Relaxed structures: Cmcm MgTi2O5(001) on Fd-3m Si(100)

4 cells of MgTi2O5(001) on 5 of Si(100), with [100] along [011]; the film is strained by +2.9% and −1.1% in the plane and −0.6% along its normal. The learned potential PET-MAD placed the film on the substrate, for up to three pairs of terminations. DFT then relaxed up to 6 Å on each side of the interface, with the rest of the substrate held and the rest of the film rigid, and the same atoms of each slab alone.

The interface (10 H, 16 Mg, 80 O, 85 Si and 32 Ti atoms), relaxed in r2SCAN+rVV10:
223
Lattice="3.8403 0 0 0 19.2015 0 0 0 57.6" pbc="T T F"
H 1.923 1.659 7.297
H 1.923 5.5 7.297
H 1.923 9.34 7.297
H 1.923 13.18 7.297
H 1.923 17.021 7.297
H 1.915 3.691 8.447
H 1.915 7.531 8.447
H 1.915 11.371 8.447
H 1.915 15.211 8.447
H 1.915 19.052 8.447
Si 1.92 2.223 8.67
Si 1.92 6.063 8.67
Si 1.92 9.904 8.67
Si 1.92 13.744 8.67
Si 1.92 17.584 8.67
Si 3.839 1.895 9.961
Si 3.839 5.736 9.961
Si 3.839 9.576 9.961
Si 3.839 13.416 9.961
Si 3.839 17.257 9.961
Si 0 3.818 11.318
Si 0 7.658 11.318
Si 0 11.498 11.318
Si 0 15.339 11.318
Si 0 19.179 11.318
Si 1.92 0.002 12.674
Si 1.92 3.842 12.674
Si 1.92 7.683 12.674
Si 1.92 11.523 12.674
Si 1.92 15.363 12.674
Si 1.92 1.92 14.028
Si 1.92 5.76 14.028
Si 1.92 9.601 14.028
Si 1.92 13.441 14.028
Si 1.92 17.281 14.028
Si 0 1.92 15.386
Si 0 5.76 15.386
Si 0 9.601 15.386
Si 0 13.441 15.386
Si 0 17.281 15.386
Si 0 0 16.744
Si 0 3.84 16.744
Si 0 7.681 16.744
Si 0 11.521 16.744
Si 0 15.361 16.744
Si 1.92 0 18.102
Si 1.92 3.84 18.102
Si 1.92 7.681 18.102
Si 1.92 11.521 18.102
Si 1.92 15.361 18.102
Si 1.92 1.92 19.459
Si 1.92 5.76 19.459
Si 1.92 9.601 19.459
Si 1.92 13.441 19.459
Si 1.92 17.281 19.459
Si 0 1.92 20.817
Si 0 5.76 20.817
Si 0 9.601 20.817
Si 0 13.441 20.817
Si 0 17.281 20.817
Si 0 0 22.175
Si 0 3.84 22.175
Si 0 7.681 22.175
Si 0 11.521 22.175
Si 0 15.361 22.175
Si 1.92 0 23.533
Si 1.92 3.84 23.533
Si 1.92 7.681 23.533
Si 1.92 11.521 23.533
Si 1.92 15.361 23.533
Si 1.92 1.92 24.891
Si 1.92 5.76 24.891
Si 1.92 9.601 24.891
Si 1.92 13.441 24.891
Si 1.92 17.281 24.891
Si 0.007 13.377 26.246
Si 0.016 17.345 26.208
Si 3.818 1.994 26.279
Si 3.82 5.712 26.292
Si 0.013 9.547 26.257
Si 0.017 15.391 27.454
Si 0.19 0.045 27.586
Si 0.136 7.63 27.646
Si 0.067 11.441 27.635
Si 3.488 3.855 27.761
Si 1.947 15.316 28.779
Si 2.164 0.22 28.971
Si 2.088 7.619 29.027
Si 1.999 11.476 29.015
Si 1.469 3.852 29.213
Si 1.661 17.345 29.811
Si 1.864 13.484 30.133
Si 1.805 9.528 30.361
Si 1.372 1.794 30.573
Si 1.779 5.914 30.663
O 0.635 17.358 31.066
O 0.755 6.897 31.696
O 2.42 2.308 31.828
O 2.496 9.217 32.01
O 2.836 11.875 32.064
Ti 0.468 8.708 32.322
Ti 2.623 4.11 32.403
Ti 0.471 18.689 32.406
O 0.624 4.426 32.511
Ti 2.588 13.627 32.544
O 2.492 18.977 32.472
O 0.562 14.274 32.592
O 0.597 10.367 33.534
Ti 2.441 11.015 33.649
O 0.572 1.009 33.706
O 2.573 5.725 33.706
Ti 0.648 6.066 33.741
Ti 2.488 1.415 33.762
O 2.506 15.367 33.806
Ti 0.586 15.682 33.883
O 0.59 17.527 33.922
O 0.697 7.854 34.056
O 2.516 3.156 34.156
O 2.205 12.691 34.249
O 2.512 0.501 35.5
O 0.629 5.302 35.517
Mg 0.62 9.31 35.491
O 2.549 10.123 35.484
Mg 0.595 18.905 35.507
Mg 2.547 4.537 35.568
Mg 2.495 14.114 35.601
O 0.583 14.862 35.563
O 2.531 3.051 36.878
O 0.611 7.851 36.878
O 2.531 12.652 36.878
O 0.611 17.452 36.878
O 0.612 0.845 37.39
Ti 2.531 1.322 37.35
O 2.532 5.645 37.39
Ti 0.611 6.122 37.35
O 0.612 10.446 37.39
Ti 2.531 10.923 37.35
O 2.532 15.246 37.39
Ti 0.611 15.723 37.35
O 0.612 4.393 38.633
O 2.532 9.194 38.633
O 0.612 13.994 38.633
O 2.532 18.794 38.633
Ti 2.532 3.914 38.67
Ti 0.612 8.714 38.67
Ti 2.532 13.515 38.67
Ti 0.612 18.315 38.67
O 2.534 2.186 39.148
O 0.613 6.987 39.148
O 2.534 11.787 39.148
O 0.613 16.587 39.148
Mg 2.532 0.72 40.488
O 2.532 4.748 40.488
Mg 0.612 5.521 40.488
O 0.611 9.549 40.488
Mg 2.532 10.321 40.488
O 2.532 14.349 40.488
Mg 0.612 15.122 40.488
O 0.611 19.149 40.488
O 2.533 2.187 41.828
O 0.613 6.988 41.828
O 2.533 11.788 41.828
O 0.613 16.588 41.828
Ti 2.533 3.915 42.306
O 0.612 4.393 42.343
Ti 0.613 8.715 42.306
O 2.532 9.194 42.343
Ti 2.533 13.515 42.306
O 0.612 13.994 42.343
Ti 0.613 18.316 42.306
O 2.532 18.794 42.343
O 0.612 0.845 43.586
Ti 2.531 1.323 43.625
O 2.532 5.645 43.586
Ti 0.611 6.123 43.625
O 0.612 10.446 43.586
Ti 2.531 10.923 43.625
O 2.532 15.246 43.586
Ti 0.611 15.724 43.625
O 2.53 3.051 44.098
O 0.61 7.852 44.098
O 2.53 12.652 44.098
O 0.61 17.453 44.098
O 2.532 0.488 45.441
Mg 2.531 4.515 45.441
O 0.612 5.288 45.441
Mg 0.611 9.315 45.441
O 2.532 10.088 45.441
Mg 2.531 14.116 45.441
O 0.612 14.889 45.441
Mg 0.611 18.916 45.441
O 2.534 3.046 46.786
O 0.614 7.846 46.786
O 2.534 12.647 46.786
O 0.614 17.447 46.786
Ti 2.534 1.336 47.237
Ti 0.614 6.136 47.237
Ti 2.534 10.936 47.237
Ti 0.614 15.737 47.237
O 0.611 0.86 47.293
O 2.531 5.66 47.293
O 0.611 10.461 47.293
O 2.531 15.261 47.293
O 0.612 4.353 48.472
O 2.532 9.153 48.472
O 0.612 13.953 48.472
O 2.532 18.754 48.472
Ti 2.533 3.936 48.616
Ti 0.613 8.736 48.616
Ti 2.533 13.537 48.616
Ti 0.613 18.337 48.616
O 2.531 2.184 49.106
O 0.611 6.984 49.106
O 2.531 11.785 49.106
O 0.611 16.585 49.106
Mg 2.533 0.592 50.186
Mg 0.613 5.393 50.186
Mg 2.533 10.193 50.186
Mg 0.613 14.993 50.186
O 0.614 0.046 50.296
O 2.534 4.846 50.296
O 0.614 9.646 50.296
O 2.534 14.447 50.296

The strained slab of Cmcm MgTi2O5(001) alone (16 Mg, 80 O and 32 Ti atoms), relaxed in r2SCAN+rVV10:
128
Lattice="3.8403 0 0 0 19.2015 0 0 0 32" pbc="T T F"
O 2.535 2.157 6.832
O 0.614 6.958 6.832
O 2.535 11.758 6.832
O 0.615 16.558 6.832
O 0.614 4.299 7.392
O 2.535 9.1 7.392
O 0.615 13.9 7.392
O 2.534 18.701 7.392
Ti 2.533 3.789 7.508
Ti 0.614 8.59 7.508
Ti 2.534 13.39 7.508
Ti 0.613 18.191 7.508
Ti 2.535 1.193 8.483
Ti 0.613 5.993 8.483
Ti 2.537 10.793 8.483
Ti 0.618 15.594 8.483
O 0.614 0.817 8.568
O 2.534 5.618 8.568
O 0.615 10.418 8.568
O 2.534 15.219 8.568
O 2.534 3.002 9.125
O 0.614 7.803 9.125
O 2.535 12.603 9.125
O 0.614 17.404 9.125
O 2.535 0.483 10.409
O 0.615 5.283 10.409
O 2.535 10.083 10.409
O 0.615 14.884 10.409
Mg 2.534 4.534 10.456
Mg 0.615 9.334 10.456
Mg 2.535 14.135 10.456
Mg 0.614 18.935 10.456
O 2.534 3.033 11.759
O 0.614 7.834 11.759
O 2.534 12.634 11.759
O 0.614 17.434 11.759
Ti 2.534 1.304 12.232
Ti 0.614 6.105 12.232
Ti 2.534 10.905 12.232
Ti 0.614 15.706 12.232
O 0.615 0.827 12.271
O 2.535 5.628 12.271
O 0.615 10.428 12.271
O 2.535 15.229 12.271
O 0.615 4.376 13.514
O 2.535 9.176 13.514
O 0.615 13.976 13.514
O 2.535 18.777 13.514
Ti 2.535 3.896 13.552
Ti 0.615 8.697 13.552
Ti 2.535 13.497 13.552
Ti 0.615 18.298 13.552
O 2.537 2.169 14.029
O 0.617 6.969 14.029
O 2.537 11.77 14.029
O 0.617 16.57 14.029
Mg 2.535 0.703 15.369
O 2.535 4.731 15.369
Mg 0.615 5.503 15.369
O 0.615 9.531 15.369
Mg 2.535 10.304 15.369
O 2.535 14.331 15.369
Mg 0.615 15.104 15.369
O 0.615 19.132 15.369
O 2.536 2.17 16.71
O 0.616 6.97 16.71
O 2.536 11.77 16.71
O 0.616 16.571 16.71
Ti 2.536 3.897 17.188
O 0.615 4.376 17.224
Ti 0.616 8.697 17.188
O 2.535 9.176 17.224
Ti 2.536 13.498 17.188
O 0.615 13.977 17.224
Ti 0.616 18.298 17.188
O 2.535 18.777 17.224
O 0.615 0.827 18.468
Ti 2.534 1.305 18.506
O 2.535 5.628 18.468
Ti 0.614 6.105 18.506
O 0.615 10.428 18.468
Ti 2.534 10.906 18.506
O 2.535 15.229 18.468
Ti 0.614 15.706 18.506
O 2.533 3.034 18.98
O 0.613 7.834 18.98
O 2.533 12.635 18.98
O 0.613 17.435 18.98
O 2.535 0.47 20.322
Mg 2.534 4.497 20.323
O 0.615 5.27 20.322
Mg 0.614 9.298 20.323
O 2.535 10.071 20.322
Mg 2.534 14.098 20.323
O 0.615 14.871 20.322
Mg 0.614 18.899 20.323
O 2.537 3.028 21.668
O 0.617 7.829 21.668
O 2.537 12.629 21.668
O 0.617 17.429 21.668
Ti 2.538 1.318 22.118
Ti 0.617 6.118 22.118
Ti 2.538 10.919 22.118
Ti 0.617 15.719 22.118
O 0.614 0.842 22.174
O 2.534 5.643 22.174
O 0.614 10.443 22.174
O 2.534 15.243 22.174
O 0.615 4.335 23.354
O 2.535 9.135 23.354
O 0.615 13.936 23.354
O 2.535 18.736 23.354
Ti 2.536 3.918 23.497
Ti 0.616 8.719 23.497
Ti 2.536 13.519 23.497
Ti 0.616 18.32 23.497
O 2.534 2.167 23.987
O 0.614 6.967 23.987
O 2.534 11.767 23.987
O 0.614 16.568 23.987
Mg 2.536 0.575 25.068
Mg 0.616 5.375 25.068
Mg 2.536 10.175 25.068
Mg 0.616 14.976 25.068
O 0.617 0.028 25.177
O 2.537 4.829 25.177
O 0.617 9.629 25.177
O 2.537 14.429 25.177

The interface (10 H, 16 Mg, 80 O, 85 Si and 32 Ti atoms), relaxed in r2SCAN+rVV10:
223
Lattice="3.8403 0 0 0 19.2015 0 0 0 57.6" pbc="T T F"
H 1.923 1.659 7.173
H 1.923 5.5 7.173
H 1.923 9.34 7.173
H 1.923 13.18 7.173
H 1.923 17.021 7.173
H 1.915 3.691 8.323
H 1.915 7.531 8.323
H 1.915 11.371 8.323
H 1.915 15.211 8.323
H 1.915 19.052 8.323
Si 1.92 2.223 8.547
Si 1.92 6.063 8.547
Si 1.92 9.904 8.547
Si 1.92 13.744 8.547
Si 1.92 17.584 8.547
Si 3.839 1.895 9.838
Si 3.839 5.736 9.838
Si 3.839 9.576 9.838
Si 3.839 13.416 9.838
Si 3.839 17.257 9.838
Si 0 3.818 11.195
Si 0 7.658 11.195
Si 0 11.498 11.195
Si 0 15.339 11.195
Si 0 19.179 11.195
Si 1.92 0.002 12.551
Si 1.92 3.842 12.551
Si 1.92 7.683 12.551
Si 1.92 11.523 12.551
Si 1.92 15.363 12.551
Si 1.92 1.92 13.905
Si 1.92 5.76 13.905
Si 1.92 9.601 13.905
Si 1.92 13.441 13.905
Si 1.92 17.281 13.905
Si 0 1.92 15.263
Si 0 5.76 15.263
Si 0 9.601 15.263
Si 0 13.441 15.263
Si 0 17.281 15.263
Si 0 0 16.621
Si 0 3.84 16.621
Si 0 7.681 16.621
Si 0 11.521 16.621
Si 0 15.361 16.621
Si 1.92 0 17.979
Si 1.92 3.84 17.979
Si 1.92 7.681 17.979
Si 1.92 11.521 17.979
Si 1.92 15.361 17.979
Si 1.92 1.92 19.336
Si 1.92 5.76 19.336
Si 1.92 9.601 19.336
Si 1.92 13.441 19.336
Si 1.92 17.281 19.336
Si 0 1.92 20.694
Si 0 5.76 20.694
Si 0 9.601 20.694
Si 0 13.441 20.694
Si 0 17.281 20.694
Si 0 0 22.052
Si 0 3.84 22.052
Si 0 7.681 22.052
Si 0 11.521 22.052
Si 0 15.361 22.052
Si 1.92 0 23.41
Si 1.92 3.84 23.41
Si 1.92 7.681 23.41
Si 1.92 11.521 23.41
Si 1.92 15.361 23.41
Si 1.92 1.92 24.767
Si 1.92 5.76 24.767
Si 1.92 9.601 24.767
Si 1.92 13.441 24.767
Si 1.92 17.281 24.767
Si 0.006 1.959 26.144
Si 0.01 9.544 26.115
Si 3.836 13.49 26.101
Si 3.837 17.3 26.08
Si 3.837 5.736 26.212
Si 3.827 11.514 27.343
Si 3.796 0.009 27.419
Si 0.02 15.421 27.454
Si 0.029 7.682 27.591
Si 0.024 3.803 27.657
Si 1.904 11.619 28.664
Si 1.943 15.45 28.793
Si 1.87 19.055 28.768
Si 1.966 7.655 29.079
Si 1.953 3.818 29.166
Si 1.599 9.778 30.032
Si 1.916 13.452 29.988
Si 3.098 5.772 30.105
Si 1.553 1.677 30.193
Si 1.839 17.299 30.294
O 1.562 10.076 31.705
O 1.545 1.062 31.782
O 3.195 5.623 31.826
Mg 3.459 19.108 31.881
Mg 1.278 4.904 32.025
Mg 3.485 9.734 32.095
Mg 1.475 14.641 32.155
O 3.411 15.214 32.31
O 1.43 3.443 33.249
O 3.376 8.216 33.26
O 1.478 13.055 33.372
O 3.455 17.856 33.361
O 3.428 1.229 33.691
Ti 1.493 1.698 33.772
O 1.366 6.02 33.755
Ti 3.292 6.509 33.815
O 3.432 10.85 33.765
Ti 3.415 16.087 33.851
Ti 1.514 11.392 33.969
O 1.492 15.642 34.065
O 1.5 0.032 35.044
O 3.332 4.776 35.038
Ti 1.421 4.316 35.092
Ti 3.397 9.109 35.11
O 1.482 9.562 35.068
Ti 3.416 18.707 35.124
Ti 1.488 13.996 35.182
O 3.409 14.355 35.195
O 1.473 2.57 35.524
O 3.326 7.351 35.549
O 1.517 12.14 35.628
O 3.401 17.043 35.688
Mg 1.486 1.117 36.936
O 1.442 5.121 36.903
Mg 3.364 5.901 36.946
O 3.4 9.912 36.914
O 3.406 0.366 36.951
Mg 1.479 10.675 36.982
O 1.48 14.753 36.976
Mg 3.4 15.529 36.974
O 1.473 2.586 38.288
O 3.393 7.386 38.288
O 1.473 12.186 38.288
O 3.393 16.987 38.288
Ti 1.473 4.313 38.766
O 3.392 4.792 38.803
Ti 3.393 9.113 38.766
O 1.472 9.592 38.803
Ti 1.473 13.914 38.766
O 3.392 14.392 38.803
Ti 3.393 18.714 38.766
O 1.472 19.193 38.803
O 3.392 1.243 40.046
O 1.472 6.044 40.046
O 3.392 10.844 40.046
O 1.472 15.644 40.046
Ti 1.472 1.721 40.085
Ti 3.392 6.521 40.085
Ti 1.472 11.321 40.085
Ti 3.392 16.122 40.085
O 1.47 3.45 40.558
O 3.39 8.25 40.558
O 1.47 13.05 40.558
O 3.39 17.851 40.558
Mg 3.391 0.113 41.901
O 1.472 0.886 41.901
Mg 1.471 4.913 41.901
O 3.392 5.686 41.901
Mg 3.391 9.714 41.901
O 1.472 10.486 41.901
Mg 1.471 14.514 41.901
O 3.392 15.287 41.901
O 1.471 3.449 43.243
O 3.391 8.249 43.243
O 1.471 13.05 43.243
O 3.391 17.85 43.243
Ti 1.471 1.72 43.716
Ti 3.391 6.521 43.716
Ti 1.471 11.321 43.716
Ti 3.391 16.121 43.716
O 3.392 1.243 43.755
O 1.472 6.043 43.755
O 3.392 10.844 43.755
O 1.472 15.644 43.755
Ti 1.472 4.312 45.036
O 3.392 4.791 44.998
Ti 3.393 9.113 45.036
O 1.472 9.592 44.998
Ti 1.472 13.913 45.036
O 3.392 14.392 44.998
Ti 3.393 18.713 45.036
O 1.472 19.192 44.998
O 1.474 2.584 45.513
O 3.394 7.385 45.513
O 1.474 12.185 45.513
O 3.394 16.986 45.513
Mg 1.472 1.091 46.817
Mg 3.392 5.891 46.817
Mg 1.472 10.691 46.817
Mg 3.392 15.492 46.817
O 3.392 0.338 46.869
O 1.472 5.138 46.869
O 3.392 9.939 46.869
O 1.472 14.739 46.869
O 1.471 2.607 48.157
O 3.392 7.407 48.157
O 1.471 12.208 48.157
O 3.392 17.008 48.157
O 1.472 0.002 48.715
O 3.392 4.802 48.715
O 1.472 9.603 48.715
O 3.392 14.403 48.715
Ti 1.47 4.424 48.792
Ti 3.39 9.224 48.792
Ti 1.47 14.024 48.792
Ti 3.39 18.825 48.792
Ti 1.469 1.818 49.775
Ti 3.389 6.618 49.775
Ti 1.469 11.419 49.775
Ti 3.389 16.219 49.775
O 3.392 1.309 49.902
O 1.472 6.109 49.902
O 3.392 10.91 49.902
O 1.472 15.71 49.902
O 1.469 3.455 50.447
O 3.389 8.255 50.447
O 1.469 13.056 50.447
O 3.389 17.856 50.447

The strained slab of Cmcm MgTi2O5(001) alone (16 Mg, 80 O and 32 Ti atoms), relaxed in r2SCAN+rVV10:
128
Lattice="3.8403 0 0 0 19.2015 0 0 0 32" pbc="T T F"
O 1.483 0.807 6.829
O 3.403 5.607 6.829
O 1.483 10.408 6.829
O 3.403 15.208 6.829
Mg 3.403 0.255 6.929
Mg 1.483 5.055 6.929
Mg 3.403 9.855 6.929
Mg 1.483 14.655 6.929
O 1.483 3.463 8.012
O 3.403 8.263 8.012
O 1.483 13.063 8.012
O 3.403 17.864 8.012
Ti 1.482 1.714 8.509
Ti 3.403 6.515 8.509
Ti 1.483 11.315 8.509
Ti 3.403 16.115 8.509
O 3.404 1.291 8.647
O 1.484 6.091 8.647
O 3.404 10.892 8.647
O 1.483 15.692 8.647
O 3.403 4.793 9.825
O 1.483 9.594 9.825
O 3.403 14.394 9.825
O 1.483 19.195 9.825
Ti 1.486 4.32 9.885
Ti 3.406 9.121 9.885
Ti 1.485 13.921 9.885
Ti 3.405 18.721 9.885
O 1.485 2.601 10.33
O 3.405 7.402 10.33
O 1.484 12.202 10.33
O 3.404 17.002 10.33
O 3.404 0.342 11.682
Mg 1.484 1.125 11.669
O 1.484 5.142 11.682
Mg 3.404 5.926 11.669
O 3.404 9.943 11.682
Mg 1.484 10.726 11.669
O 1.483 14.743 11.682
Mg 3.404 15.526 11.669
O 1.484 2.594 13.021
O 3.405 7.394 13.021
O 1.484 12.194 13.021
O 3.405 16.995 13.021
O 1.483 0 13.536
Ti 1.485 4.321 13.499
O 3.404 4.8 13.536
Ti 3.405 9.122 13.499
O 1.483 9.6 13.536
Ti 1.485 13.922 13.499
O 3.404 14.401 13.536
Ti 3.405 18.722 13.499
O 3.404 1.252 14.779
Ti 1.483 1.729 14.818
O 1.484 6.052 14.779
Ti 3.403 6.529 14.818
O 3.404 10.852 14.779
Ti 1.483 11.33 14.818
O 1.484 15.653 14.779
Ti 3.403 16.13 14.818
O 1.482 3.458 15.291
O 3.402 8.258 15.291
O 1.482 13.059 15.291
O 3.402 17.859 15.291
Mg 3.403 0.121 16.634
O 1.484 0.894 16.634
Mg 1.483 4.921 16.634
O 3.404 5.694 16.634
Mg 3.403 9.722 16.634
O 1.484 10.495 16.634
Mg 1.483 14.522 16.634
O 3.404 15.295 16.634
O 1.483 3.457 17.976
O 3.403 8.258 17.976
O 1.483 13.058 17.976
O 3.403 17.858 17.976
Ti 1.483 1.728 18.449
Ti 3.403 6.529 18.449
Ti 1.483 11.329 18.449
Ti 3.403 16.13 18.449
O 3.404 1.251 18.488
O 1.484 6.052 18.488
O 3.404 10.852 18.488
O 1.484 15.653 18.488
O 1.484 -0.001 19.731
O 3.404 4.8 19.731
O 1.484 9.6 19.731
O 3.404 14.4 19.731
Ti 1.484 4.321 19.769
Ti 3.404 9.121 19.769
Ti 1.484 13.921 19.769
Ti 3.404 18.722 19.769
O 1.485 2.593 20.246
O 3.406 7.393 20.246
O 1.485 12.194 20.246
O 3.406 16.994 20.246
O 3.404 0.346 21.602
Mg 1.483 1.099 21.55
O 1.484 5.147 21.602
Mg 3.404 5.899 21.55
O 3.404 9.947 21.602
Mg 1.483 10.7 21.55
O 1.484 14.747 21.602
Mg 3.404 15.5 21.55
O 1.483 2.615 22.89
O 3.403 7.415 22.89
O 1.483 12.216 22.89
O 3.403 17.016 22.89
O 1.483 0.01 23.448
O 3.403 4.811 23.448
O 1.483 9.611 23.448
O 3.403 14.412 23.448
Ti 1.482 4.432 23.525
Ti 3.402 9.232 23.525
Ti 1.482 14.033 23.525
Ti 3.402 18.833 23.525
Ti 1.481 1.826 24.508
Ti 3.401 6.627 24.508
Ti 1.481 11.427 24.508
Ti 3.401 16.227 24.508
O 3.404 1.317 24.635
O 1.484 6.118 24.635
O 3.404 10.918 24.635
O 1.484 15.719 24.635
O 1.481 3.463 25.18
O 3.401 8.264 25.18
O 1.481 13.064 25.18
O 3.401 17.864 25.18
